Relaxed point defects in CON2S2 (P212121)

Each is one defect in a periodic cell, named by the atoms that it adds and removes. Nearby atoms may have rearranged, and its site needn't be the most stable one. Unless it was free, the lattice is the bulk crystal's, which may come from another functional.

N in place of one O atom (C12N25O11S24, charge -1), loosely relaxed in r2SCAN+rVV10:
72
Lattice="4.2223 9.3637 0 0 0 10.4155 8.4446 -9.3637 0" pbc="T T T"
S 9.15 -4.078 0.363
S 4.797 -4.046 0.424
S 4.955 5.28 0.389
N 9.076 -5.552 0.771
N 4.903 3.801 0.776
N 8.955 3.848 0.834
O 10.16 -3.248 1.023
O 5.794 -3.195 1.072
O 5.937 6.128 1.066
N 4.723 0.454 1.702
N 8.908 0.476 1.687
N 0.529 0.475 1.786
C 5.166 1.531 1.78
C 0.95 1.563 1.821
C 9.328 1.561 1.775
S 5.738 -6.257 1.927
S 1.599 3.107 1.921
S 5.833 3.063 1.932
N 7.946 -4.191 3.343
S 2.696 -1.619 3.32
S 6.884 -1.557 3.298
S 11.074 -1.631 3.33
C 7.537 -3.1 3.359
N 3.79 5.139 3.404
C 3.322 6.208 3.409
C 3.285 -3.181 3.476
N 7.888 5.083 3.559
O 2.646 1.397 4.09
O 10.909 1.353 4.142
O 6.802 1.453 4.2
N 3.687 -0.907 4.447
N 7.868 -0.859 4.434
N 12.061 -0.896 4.447
S 3.632 0.583 4.796
S 11.95 0.586 4.829
S 7.811 0.61 4.85
S 5.919 -5.308 5.6
S 5.626 4.084 5.633
S 9.61 -5.519 5.689
N 5.782 -3.808 5.888
N 9.996 -4.008 5.993
N 5.65 5.565 6.005
N 8.379 -6.12 6.296
O 4.68 3.205 6.32
O 9.299 3.153 6.389
N 1.616 -0.449 6.855
C 9.649 -1.7 6.987
C 5.439 -1.581 6.992
N 10.064 -0.605 6.952
N 5.826 -0.48 6.95
C 5.383 7.847 6.974
S 8.972 -3.218 7.088
S 4.848 -3.145 7.1
S 4.704 6.319 7.139
S 7.758 -7.659 8.289
S 3.615 1.591 8.457
S 8.01 1.571 8.505
C 7.19 -6.12 8.641
C 7.343 3.111 8.565
N 6.89 4.186 8.596
C 3.063 3.161 8.664
N 2.723 4.267 8.809
N 6.775 -5.083 8.985
O 3.681 -1.447 9.326
O 3.823 7.963 9.295
O 8.021 -1.436 9.451
N 2.653 0.883 9.611
N 6.944 0.881 9.581
N 11.208 0.938 9.566
S 2.7 -0.596 10
S 6.976 -0.588 10.013
S 11.311 -0.524 9.982

N in place of one S atom (C12N25O12S23, charge +1), loosely relaxed in r2SCAN+rVV10:
72
Lattice="4.2223 9.3637 0 0 0 10.4155 8.4446 -9.3637 0" pbc="T T T"
S 4.91 -4.043 0.368
S 4.949 5.317 0.382
N 9.504 -4.483 0.75
O 9.6 -3.304 0.656
N 4.863 3.831 0.733
N 9.403 -5.615 0.827
N 9.041 3.841 0.751
O 5.892 -3.223 1.077
O 5.953 6.112 1.103
N 4.638 0.516 1.717
N 8.932 0.48 1.663
C 9.353 1.567 1.737
N 0.629 0.216 1.784
C 5.134 1.572 1.751
S 5.788 -6.257 1.884
S 5.832 3.095 1.863
C 1.197 1.155 2.193
S 2.042 2.454 2.814
S 2.632 -1.644 3.097
S 6.905 -1.606 3.269
N 3.436 5.139 3.253
N 8.11 -4.183 3.413
C 3.344 -3.15 3.4
C 7.624 -3.122 3.371
S 10.958 -1.541 3.378
C 3.102 6.254 3.357
N 8.013 5.153 3.58
O 6.63 1.402 4.148
N 3.458 -0.784 4.176
O 10.911 1.401 4.236
O 2.595 1.716 4.26
N 7.844 -0.838 4.4
N 12.025 -0.889 4.474
S 3.669 0.6 4.701
S 7.7 0.632 4.797
S 11.936 0.589 4.887
S 5.607 4.09 5.504
S 5.806 -5.319 5.642
S 9.868 -5.174 5.718
N 5.652 5.564 5.91
N 5.848 -3.828 5.992
N 9.914 -3.703 6.112
O 4.632 3.217 6.163
O 8.873 -6.048 6.344
O 9.02 3.227 6.314
N 5.614 -0.42 6.682
N 1.7 -0.471 6.773
C 5.327 -1.54 6.852
N 10.035 -0.348 6.939
C 5.445 7.835 6.902
S 4.832 -3.124 7.107
C 9.601 -1.425 7.056
S 4.748 6.315 7.081
S 8.96 -2.966 7.253
S 3.666 1.633 8.41
S 7.949 -7.705 8.532
S 7.831 1.61 8.453
C 3.043 3.182 8.601
C 7.223 3.171 8.573
N 6.829 4.269 8.628
N 2.642 4.271 8.723
C 7.357 -6.149 8.76
N 6.983 -5.049 8.877
O 3.78 -1.433 9.22
O 3.821 7.974 9.249
O 7.852 -1.396 9.254
N 2.715 0.882 9.545
N 6.838 0.924 9.601
N 11.208 0.905 9.656
S 2.781 -0.605 9.896
S 6.887 -0.563 9.966
S 11.262 -0.593 9.961

N in place of one S atom (C12N25O12S23, charge -1), loosely relaxed in r2SCAN+rVV10:
72
Lattice="4.2223 9.3637 0 0 0 10.4155 8.4446 -9.3637 0" pbc="T T T"
S 9.131 -4.069 0.32
S 4.808 -4.057 0.427
S 4.94 5.278 0.4
N 9.022 -5.541 0.729
N 4.884 3.801 0.792
N 8.976 3.836 0.841
O 10.147 -3.266 1.003
O 5.825 -3.208 1.044
O 5.94 6.12 1.061
N 0.451 0.483 1.733
N 4.712 0.456 1.736
N 8.934 0.463 1.719
C 5.16 1.532 1.8
C 0.872 1.57 1.782
C 9.352 1.551 1.788
S 5.77 -6.268 1.924
S 1.528 3.11 1.892
S 5.836 3.061 1.931
S 2.661 -1.6 3.326
S 6.891 -1.572 3.314
S 11.082 -1.639 3.335
N 7.906 -4.224 3.361
C 7.523 -3.123 3.379
N 3.813 5.137 3.417
C 3.344 6.205 3.413
C 3.301 -3.143 3.468
N 7.944 5.134 3.536
O 2.546 1.406 4.096
O 6.809 1.435 4.214
O 10.854 1.351 4.239
N 3.647 -0.868 4.447
N 12.067 -0.891 4.444
N 7.867 -0.879 4.458
S 3.56 0.62 4.794
S 7.808 0.588 4.878
S 11.91 0.568 4.882
S 5.8 -5.264 5.605
S 5.695 4.073 5.642
S 9.745 -5.355 5.747
N 5.816 -3.778 5.966
N 10.012 -3.846 6.007
N 5.699 5.559 6.002
O 4.742 3.201 6.327
O 9.056 3.252 6.312
O 8.544 -6.006 6.373
N 9.251 -3.05 6.757
C 9.71 -1.821 6.832
N 1.631 -0.465 6.901
N 5.814 -0.418 6.938
C 5.442 -1.523 6.992
N 10.009 -0.69 6.973
C 5.397 7.827 6.98
S 4.846 -3.084 7.123
S 4.718 6.297 7.118
S 7.836 -7.689 8.387
S 3.643 1.62 8.481
S 7.982 1.591 8.513
C 7.169 -6.17 8.647
C 7.307 3.126 8.606
C 3.059 3.182 8.669
N 6.861 4.204 8.656
N 2.691 4.283 8.791
N 6.687 -5.128 8.866
O 3.709 -1.429 9.342
O 3.819 7.953 9.288
O 8.071 -1.419 9.504
N 11.145 0.889 9.537
N 2.676 0.9 9.623
N 6.936 0.878 9.596
S 11.218 -0.59 9.904
S 2.722 -0.579 10.009
S 7.005 -0.587 10.042

S in place of one C atom (C11N24O12S25, charge +2), loosely relaxed in r2SCAN+rVV10:
72
Lattice="4.2223 9.3637 0 0 0 10.4155 8.4446 -9.3637 0" pbc="T T T"
S 5.003 5.227 0.348
S 4.971 -3.964 0.421
S 8.947 -3.846 0.431
N 4.898 3.757 0.765
N 9.056 3.916 0.772
O 9.813 -2.741 0.855
O 6.046 -3.214 1.081
O 5.943 6.069 1.095
N 9.199 -5.162 1.22
N 4.644 0.477 1.718
N 8.9 0.537 1.655
S 1.882 0.996 1.695
C 9.36 1.609 1.699
S 5.842 -6.238 1.824
N 0.524 0.52 1.801
C 5.15 1.526 1.82
S 5.826 3.057 1.963
S 10.061 -5.627 2.439
C 11.074 -3.171 2.93
S 11.011 -1.532 2.877
N 2.736 5.009 2.879
S 6.912 -1.454 3.343
S 2.743 -1.799 3.365
C 7.561 -2.983 3.538
C 3.384 -3.34 3.555
N 7.983 4.923 3.645
N 8.004 -4.053 3.682
O 2.593 1.255 4.018
O 11.109 1.251 4.082
O 6.627 1.483 4.183
N 11.807 -1.195 4.314
N 7.934 -0.692 4.415
N 3.657 -1.019 4.49
S 3.59 0.472 4.802
S 7.756 0.78 4.801
S 11.831 0.252 4.85
S 5.84 -5.386 5.672
S 5.548 4.008 5.685
S 9.967 -5.266 5.781
N 5.907 -3.891 5.994
N 5.597 5.509 5.992
N 9.972 -3.786 6.155
O 8.982 -6.164 6.376
O 4.587 3.189 6.431
O 9.047 3.188 6.37
N 1.588 -0.493 6.838
N 5.844 -0.484 6.849
C 5.497 -1.597 6.92
N 10.067 -0.414 6.893
C 9.624 -1.485 7.039
C 5.363 7.797 6.957
S 4.9 -3.16 7.088
S 8.973 -3.022 7.24
S 4.709 6.267 7.17
S 7.956 -7.695 8.447
S 3.647 1.562 8.514
S 7.898 1.638 8.482
C 7.288 3.199 8.615
C 7.398 -6.129 8.685
N 6.879 4.29 8.691
C 2.931 3.06 8.78
N 7.021 -5.038 8.864
N 2.482 4.126 8.953
O 3.765 -1.582 9.09
O 7.935 -1.391 9.328
O 3.751 7.946 9.294
N 2.707 0.701 9.574
N 6.871 0.93 9.581
N 11.216 0.945 9.584
S 2.767 -0.82 9.817
S 11.208 -0.541 9.934
S 6.915 -0.552 9.962

S in place of one C atom (C11N24O12S25, charge +1, atomic moments summing to 0.7 μB), loosely relaxed in r2SCAN+rVV10:
72
Lattice="4.2223 9.3637 0 0 0 10.4155 8.4446 -9.3637 0" pbc="T T T"
S 4.952 5.255 0.346
S 4.951 -4.062 0.369
S 9.071 -3.981 0.495
N 4.863 3.781 0.752
N 9.106 3.819 0.753
O 6.001 -3.27 1.013
O 9.957 -2.937 1.005
O 5.97 6.079 1
N 9.358 -5.4 1.055
N 8.345 -8.392 1.737
N 8.96 0.492 1.705
C 9.445 1.553 1.736
S 5.912 -6.281 1.818
N 4.533 0.51 1.756
S 1.35 1.052 1.818
C 5.077 1.543 1.797
S 5.826 3.046 1.891
S 1.86 3.386 2.174
S 2.661 -1.77 3.333
S 6.896 -1.588 3.315
S 11.106 -1.473 3.262
N 3.716 5.25 3.309
C 3.312 6.346 3.33
C 3.342 -3.301 3.443
N 7.974 -4.21 3.533
C 7.553 -3.123 3.467
N 7.987 4.976 3.497
O 2.461 1.275 4.145
O 6.683 1.404 4.133
O 10.911 1.454 4.297
N 7.865 -0.836 4.435
N 3.609 -1.007 4.452
N 12.077 -0.817 4.453
S 3.502 0.472 4.821
S 7.736 0.644 4.807
S 11.929 0.63 4.948
S 5.72 -5.328 5.625
S 9.928 -5.266 5.645
S 5.609 4.009 5.592
N 5.784 -3.844 5.994
N 9.962 -3.789 6.032
N 5.677 5.49 5.968
O 8.924 -6.125 6.274
O 4.595 3.187 6.26
O 8.931 3.227 6.307
N 1.613 -0.516 6.912
N 5.771 -0.461 6.901
N 10.033 -0.436 6.917
C 5.401 -1.566 6.972
C 9.602 -1.518 7.002
C 5.39 7.77 6.971
S 4.792 -3.126 7.114
S 8.966 -3.065 7.147
S 4.714 6.238 7.096
S 7.921 -7.744 8.422
S 3.643 1.586 8.492
S 7.862 1.588 8.484
C 7.344 -6.176 8.638
C 7.243 3.145 8.618
C 2.968 3.116 8.674
N 6.841 4.239 8.688
N 6.959 -5.082 8.783
N 2.553 4.204 8.765
O 3.757 -1.515 9.262
O 3.732 7.923 9.299
O 7.936 -1.441 9.355
N 11.154 0.891 9.533
N 2.676 0.791 9.583
N 6.882 0.876 9.624
S 2.742 -0.706 9.917
S 11.16 -0.589 9.924
S 6.938 -0.602 10.021

S in place of one O atom (C12N24O11S25, charge -2), loosely relaxed in r2SCAN+rVV10:
72
Lattice="4.2223 9.3637 0 0 0 10.4155 8.4446 -9.3637 0" pbc="T T T"
S 9.071 -4.052 0.403
S 4.888 5.303 0.415
S 4.726 -4.008 0.519
N 8.995 -5.548 0.764
N 4.84 3.806 0.773
N 8.873 3.865 0.882
O 10.108 -3.272 1.102
O 5.87 6.134 1.128
O 5.762 -3.209 1.187
N 4.735 0.436 1.669
N 0.504 0.47 1.683
N 8.844 0.473 1.689
C 5.153 1.523 1.753
C 0.923 1.557 1.754
C 9.254 1.561 1.79
S 1.545 3.108 1.888
S 5.777 3.068 1.924
S 5.658 -6.256 1.959
S 11.117 -1.651 3.227
S 2.674 -1.542 3.321
S 6.909 -1.546 3.343
C 3.353 6.187 3.344
N 7.964 -4.183 3.411
C 7.555 -3.09 3.42
N 3.83 5.124 3.405
C 3.259 -3.102 3.485
N 7.868 5.163 3.554
O 10.994 1.364 3.982
O 2.64 1.468 3.968
O 6.812 1.441 4.095
N 12.068 -0.927 4.375
N 7.928 -0.837 4.448
N 3.662 -0.826 4.451
S 11.995 0.573 4.717
S 3.625 0.69 4.737
S 7.861 0.667 4.784
S 10.2 -5.279 5.519
S 5.802 -5.301 5.584
S 5.771 4.036 5.687
N 5.787 -3.786 5.883
N 10.277 -3.719 5.869
N 5.788 5.54 6.024
S 8.672 -6.109 6.399
O 4.819 3.193 6.426
O 9.122 3.227 6.398
C 9.704 -1.551 6.94
C 5.435 -1.528 6.933
N 1.553 -0.439 6.894
N 5.816 -0.425 6.872
S 9.17 -3.137 6.969
N 10.04 -0.432 6.969
C 5.396 7.825 6.986
S 4.866 -3.094 7.088
S 4.828 6.257 7.167
S 3.633 1.605 8.453
S 7.907 1.563 8.49
C 7.311 3.123 8.633
S 7.78 -7.813 8.728
C 3.078 3.174 8.658
N 6.91 4.217 8.705
N 2.719 4.277 8.787
C 7.094 -6.289 8.892
N 6.626 -5.225 9.007
O 7.898 -1.48 9.23
O 3.693 -1.429 9.227
O 3.699 7.881 9.337
N 6.881 0.848 9.584
N 2.664 0.893 9.597
N 10.975 0.748 9.764
S 6.894 -0.656 9.917
S 2.704 -0.607 9.942
S 11.082 -0.758 10.051

S in place of one O atom (C12N24O11S25, charge -1, atomic moments summing to 0.6 μB), loosely relaxed in r2SCAN+rVV10:
72
Lattice="4.2223 9.3637 0 0 0 10.4155 8.4446 -9.3637 0" pbc="T T T"
S 9.101 -4.09 0.368
S 4.925 5.267 0.385
S 4.76 -4.029 0.486
N 9.021 -5.568 0.767
N 4.876 3.788 0.773
N 8.899 3.858 0.873
O 10.136 -3.284 1.024
O 5.791 -3.212 1.127
O 5.899 6.127 1.061
N 4.728 0.426 1.683
N 0.506 0.453 1.713
N 8.839 0.47 1.691
C 0.925 1.54 1.777
C 5.154 1.509 1.767
C 9.255 1.557 1.79
S 5.803 3.047 1.93
S 1.562 3.088 1.898
S 5.681 -6.268 1.951
S 11.098 -1.673 3.223
S 2.654 -1.572 3.313
S 6.887 -1.556 3.34
C 3.357 6.174 3.324
N 7.974 -4.181 3.374
C 7.559 -3.091 3.398
N 3.841 5.114 3.376
C 3.246 -3.132 3.465
N 7.849 5.131 3.533
O 10.932 1.332 4.055
O 2.605 1.44 4.051
O 6.772 1.442 4.179
N 3.636 -0.859 4.449
N 12.039 -0.945 4.379
N 7.898 -0.837 4.442
S 11.936 0.535 4.764
S 3.589 0.637 4.781
S 7.822 0.646 4.825
S 5.785 -5.272 5.55
S 10.165 -5.268 5.493
S 5.743 4.08 5.671
N 5.762 -3.767 5.871
N 10.269 -3.714 5.867
N 5.749 5.571 6.029
S 8.608 -6.09 6.337
O 4.811 3.205 6.385
O 9.123 3.23 6.351
N 1.554 -0.413 6.902
N 5.812 -0.424 6.892
S 9.137 -3.135 6.953
C 9.695 -1.558 6.957
C 5.43 -1.526 6.958
N 10.046 -0.444 6.994
C 5.392 7.852 7.001
S 4.859 -3.093 7.1
S 4.802 6.292 7.181
S 3.642 1.624 8.447
S 7.942 1.584 8.475
C 7.323 3.138 8.61
C 3.072 3.189 8.65
S 7.806 -7.776 8.699
N 6.911 4.227 8.686
N 2.712 4.29 8.785
C 7.109 -6.257 8.868
N 6.635 -5.198 8.995
O 7.932 -1.472 9.314
O 3.707 -1.425 9.283
O 3.749 7.906 9.406
N 2.684 0.904 9.596
N 6.914 0.864 9.567
N 11.02 0.784 9.761
S 6.927 -0.619 9.948
S 2.727 -0.58 9.971
S 11.126 -0.708 10.075

S in place of one O atom (C12N24O11S25, charge +1, atomic moments summing to 0.7 μB), loosely relaxed in r2SCAN+rVV10:
72
Lattice="4.2223 9.3637 0 0 0 10.4155 8.4446 -9.3637 0" pbc="T T T"
S 9.123 -4.107 0.402
S 4.945 5.267 0.372
S 4.809 -4.033 0.483
N 4.847 3.78 0.735
N 9.026 -5.583 0.798
N 8.937 3.85 0.87
O 10.191 -3.317 1.016
O 5.885 -3.249 1.088
O 5.966 6.066 1.052
N 0.471 0.431 1.729
N 4.685 0.427 1.704
N 8.853 0.462 1.731
C 5.129 1.506 1.749
C 0.913 1.51 1.787
C 9.287 1.543 1.798
S 5.737 -6.287 1.919
S 1.584 3.046 1.893
S 5.805 3.037 1.863
S 11.098 -1.715 3.187
S 2.651 -1.586 3.335
S 6.858 -1.559 3.326
C 3.37 6.138 3.311
N 8.027 -4.149 3.429
C 7.556 -3.081 3.404
N 3.858 5.083 3.422
C 3.331 -3.112 3.483
N 3.79 -4.182 3.569
O 10.926 1.326 4.123
O 2.513 1.468 4.173
O 6.73 1.469 4.184
N 12.027 -0.976 4.346
N 3.622 -0.83 4.45
N 7.846 -0.819 4.441
S 11.943 0.49 4.764
S 3.54 0.65 4.824
S 7.764 0.659 4.831
S 10.151 -5.182 5.43
S 5.697 -5.237 5.526
S 5.725 4.123 5.607
N 10.227 -3.681 5.902
N 5.816 -3.774 6.003
N 5.818 5.6 6.031
S 8.646 -6.097 6.192
O 4.668 3.327 6.228
O 8.91 3.302 6.179
S 9.103 -3.088 6.941
N 1.521 -0.388 6.93
N 5.806 -0.426 6.92
C 5.413 -1.522 6.991
C 9.706 -1.515 6.954
N 10.094 -0.416 6.998
C 5.376 7.87 7.001
S 4.829 -3.091 7.131
S 4.813 6.295 7.145
S 3.681 1.614 8.5
S 7.925 1.576 8.51
C 7.283 3.121 8.624
C 3.029 3.155 8.632
N 2.604 4.241 8.69
N 6.875 4.214 8.665
S 7.878 -7.746 8.831
C 7.108 -6.253 8.88
N 6.64 -5.183 8.868
O 7.975 -1.486 9.289
O 3.75 -1.444 9.297
O 3.786 7.915 9.449
N 6.93 0.828 9.606
N 2.7 0.87 9.613
N 11.033 0.775 9.775
S 6.974 -0.659 9.967
S 2.755 -0.616 9.98
S 11.129 -0.724 10.083

S in place of one N atom (C12N23O12S25, charge +1), loosely relaxed in r2SCAN+rVV10:
72
Lattice="4.2223 9.3637 0 0 0 10.4155 8.4446 -9.3637 0" pbc="T T T"
S 9.284 -4.025 0.045
S 4.81 -4.087 0.427
S 4.945 5.287 0.378
S 8.642 -5.82 0.715
N 4.813 3.817 0.782
N 8.955 3.798 0.817
O 10.335 -3.489 0.882
O 5.771 -3.25 1.143
O 5.958 6.096 1.057
N 0.679 0.293 1.747
N 8.991 0.41 1.661
N 4.651 0.46 1.684
C 5.083 1.54 1.776
C 9.312 1.524 1.792
C 1.04 1.386 1.944
S 5.746 3.075 1.941
S 9.82 3.105 2.058
S 1.503 2.979 2.208
N 8.096 -4.087 3.341
S 2.683 -1.595 3.334
S 6.843 -1.533 3.326
C 7.589 -3.036 3.354
S 11.087 -1.577 3.357
C 3.307 -3.145 3.507
N 3.644 5.129 3.454
C 3.279 6.238 3.459
N 7.923 5.123 3.59
O 11.045 1.461 4.1
O 2.598 1.478 4.201
O 6.698 1.477 4.178
N 7.857 -0.796 4.416
N 3.651 -0.849 4.452
N 12.086 -0.845 4.458
S 3.606 0.626 4.847
S 12.036 0.645 4.805
S 7.751 0.679 4.809
S 5.714 -5.293 5.603
S 9.889 -5.267 5.601
S 5.612 4.073 5.644
N 5.795 -3.816 5.992
N 9.954 -3.789 5.985
N 5.725 5.56 5.995
O 8.843 -6.087 6.219
O 8.964 3.23 6.303
O 4.567 3.306 6.331
N 5.881 -0.461 6.929
N 1.612 -0.434 6.915
N 10.039 -0.411 6.909
C 5.472 -1.551 7.005
C 9.613 -1.495 6.956
C 5.414 7.843 6.977
S 4.832 -3.099 7.142
S 8.946 -3.031 7.06
S 4.755 6.305 7.115
S 7.835 -7.759 8.243
C 7.342 -6.179 8.54
S 3.654 1.639 8.482
S 7.928 1.556 8.54
C 7.247 3.088 8.636
C 2.962 3.16 8.644
N 6.81 4.17 8.67
N 7.061 -5.079 8.831
N 2.456 4.206 8.769
O 3.659 7.917 9.244
O 3.818 -1.393 9.329
O 8.089 -1.472 9.479
N 11.241 0.954 9.543
N 6.933 0.811 9.637
N 2.67 0.886 9.596
S 2.78 -0.596 9.975
S 11.266 -0.51 9.986
S 7.02 -0.652 10.069

S in place of one N atom (C12N23O12S25, charge -1), loosely relaxed in r2SCAN+rVV10:
72
Lattice="4.2223 9.3637 0 0 0 10.4155 8.4446 -9.3637 0" pbc="T T T"
S 4.695 5.282 0.341
S 9.261 -5.246 0.413
S 4.922 -4.108 0.409
N 4.655 3.796 0.715
N 9.132 3.773 0.776
S 9.262 -3.398 0.887
O 10.634 -2.754 0.98
O 5.872 -3.23 1.095
O 5.656 6.122 1.059
N 0.533 0.304 1.663
N 8.995 0.435 1.667
N 4.667 0.454 1.758
C 9.442 1.508 1.764
C 5.038 1.561 1.792
S 5.875 -6.316 1.917
S 5.637 3.124 1.882
C 0.967 1.363 1.957
S 1.608 2.809 2.341
S 11.199 -1.529 3.189
S 6.899 -1.606 3.264
N 7.908 5.111 3.342
C 3.249 -3.171 3.363
S 2.578 -1.634 3.39
C 3.311 6.265 3.398
C 7.393 -3.185 3.54
N 3.683 5.171 3.575
N 7.703 -4.293 3.735
O 6.889 1.455 4.046
O 10.985 1.446 4.18
N 3.712 -0.975 4.415
N 7.848 -0.889 4.421
N 12.043 -0.866 4.471
O 2.48 1.265 4.604
S 7.833 0.6 4.769
S 11.964 0.604 4.88
S 3.634 0.454 4.965
S 9.87 -5.251 5.543
S 5.758 3.998 5.495
S 5.492 -5.301 5.595
N 9.93 -3.774 5.95
N 5.759 5.459 5.942
N 5.557 -3.827 5.993
O 4.811 3.076 6.117
O 8.868 -6.073 6.223
O 8.717 3.221 6.262
N 1.717 -0.581 6.95
C 5.391 -1.58 7.04
C 9.584 -1.541 7.034
N 5.89 -0.527 6.984
N 9.979 -0.444 6.996
C 5.476 7.713 6.969
S 8.971 -3.1 7.13
S 4.778 6.19 7.062
S 4.643 -3.078 7.152
N 2.796 4.144 8.332
S 7.925 -7.666 8.381
S 3.763 1.48 8.448
C 3.165 3.042 8.407
C 7.196 -6.159 8.458
N 6.687 -5.111 8.513
S 7.838 1.62 8.533
C 7.218 3.171 8.69
N 6.82 4.265 8.769
O 7.897 -1.403 9.297
O 3.934 8.1 9.311
O 3.78 -1.441 9.426
N 2.724 0.875 9.595
N 11.224 0.993 9.572
N 6.891 0.906 9.696
S 2.759 -0.588 10.048
S 6.941 -0.585 10.038
S 11.385 -0.463 10.027

One interstitial N atom (C12N25O12S24, charge -2, atomic moments summing to 0.6 μB), loosely relaxed in r2SCAN+rVV10:
73
Lattice="4.2214 9.3651 0 0 0 10.4163 8.4428 -9.3651 0" pbc="T T T"
S 4.918 5.246 0.218
S 4.983 -4.129 0.493
S 9.012 -4.117 0.521
N 4.808 3.775 0.613
N 9.089 3.743 0.803
N 8.876 -5.602 0.884
O 5.951 6.051 0.873
O 10.076 -3.36 1.181
O 5.936 -3.344 1.279
N 8.968 0.369 1.401
N 4.54 0.43 1.508
N 0.453 0.339 1.609
C 4.993 1.5 1.61
C 9.382 1.43 1.651
C 0.821 1.437 1.755
S 5.687 3.017 1.791
S 1.425 2.989 1.977
S 9.972 2.963 1.988
S 2.635 -1.709 3.188
N 3.987 5.165 3.288
C 3.167 -3.287 3.361
N 7.717 4.961 3.441
C 3.624 6.268 3.384
S 11.039 -1.63 3.492
S 7.303 -1.575 3.699
O 10.815 1.342 3.918
O 2.609 1.301 3.964
O 6.154 1.559 4.035
C 8.706 -2.715 4.097
N 8.316 -3.93 4.246
N 7.992 -0.22 4.247
N 9.86 -2.115 4.382
N 3.595 -1.026 4.364
N 12.071 -0.861 4.467
S 7.532 1.208 4.466
S 3.542 0.466 4.719
S 11.96 0.735 4.67
S 9.364 -5.026 5.189
S 5.743 -5.172 5.471
S 5.609 4.027 5.72
O 8.265 -5.887 5.765
N 5.648 -3.681 5.801
N 5.642 5.529 6.008
N 10.086 -4.163 6.311
O 4.606 3.216 6.41
O 9.254 3.282 6.374
N 1.63 -0.482 6.83
C 5.426 -1.469 6.942
N 5.799 -0.365 6.865
C 5.356 7.829 6.901
S 4.612 6.329 7.03
S 4.855 -3.036 7.113
C 9.645 -1.687 7.12
N 10.017 -0.574 7.114
S 9.079 -3.252 7.324
S 7.849 -7.655 8.16
S 3.518 1.553 8.443
C 7.297 -6.104 8.487
S 7.957 1.572 8.451
C 7.371 3.141 8.574
N 6.971 4.235 8.648
C 2.913 3.089 8.731
N 6.905 -5.044 8.776
N 2.534 4.162 8.978
O 3.821 7.99 9.21
O 3.738 -1.477 9.296
O 7.853 -1.477 9.424
N 11.251 0.985 9.41
N 2.543 0.771 9.535
N 6.889 0.898 9.538
S 11.292 -0.479 9.841
S 2.663 -0.703 9.921
S 6.87 -0.565 9.989
